Relaxed structures: P4/mmm TiAl(101) on Fm-3m CaO(100)

5 cells of TiAl(101) on 6 of CaO(100), with [1-2-1] along [01-3]; the film is strained by +1.4% and −1.9% in the plane and +0.2% along its normal. The learned potential PET-MAD placed the film on the substrate, for up to three pairs of terminations. DFT then relaxed up to 6 Å on each side of the interface, with the rest of the substrate held and the rest of the film rigid, and the same atoms of each slab alone.

The strained slab of P4/mmm TiAl(101) alone (25 Al and 25 Ti atoms), relaxed in r2SCAN+rVV10:
50
Lattice="3.3892 6.7783 0 -6.7783 6.7783 0 0 0 22.4" pbc="T T F"
Al 0.675 4.133 6.511
Al -4.748 5.489 6.511
Al -0.003 6.844 6.511
Al -5.425 8.2 6.511
Al -0.681 9.556 6.511
Ti -1.373 2.078 6.642
Ti -2.051 4.789 6.642
Ti 2.694 6.145 6.642
Ti -2.729 7.5 6.642
Ti -3.406 10.212 6.642
Ti 0.137 2.567 8.895
Al -2.578 3.237 8.879
Al 2.167 4.593 8.879
Ti -0.541 5.278 8.895
Al -3.256 5.948 8.879
Ti -5.963 6.634 8.895
Al 1.489 7.304 8.879
Ti -1.219 7.99 8.895
Al -3.934 8.66 8.879
Ti -1.896 10.701 8.895
Al -0.382 1.004 11.198
Al -1.06 3.715 11.198
Ti -3.771 4.391 11.195
Ti 0.974 5.747 11.195
Al -1.738 6.426 11.198
Ti -4.449 7.102 11.195
Ti 0.296 8.458 11.195
Al -2.415 9.137 11.198
Ti -5.126 9.813 11.195
Al -3.093 11.849 11.198
Ti -1.568 2.154 13.486
Al 0.464 4.194 13.513
Ti -2.245 4.866 13.486
Al -4.959 5.55 13.513
Ti 2.5 6.221 13.486
Al -0.214 6.905 13.513
Ti -2.923 7.577 13.486
Al -5.637 8.261 13.513
Al -0.892 9.617 13.513
Ti -3.601 10.288 13.486
Ti -0.054 2.651 15.769
Ti -0.732 5.362 15.769
Ti -6.155 6.718 15.769
Ti -1.41 8.074 15.769
Ti -2.088 10.785 15.769
Al -2.775 3.309 15.893
Al 1.97 4.665 15.893
Al -3.452 6.02 15.893
Al 1.293 7.376 15.893
Al -4.13 8.732 15.893
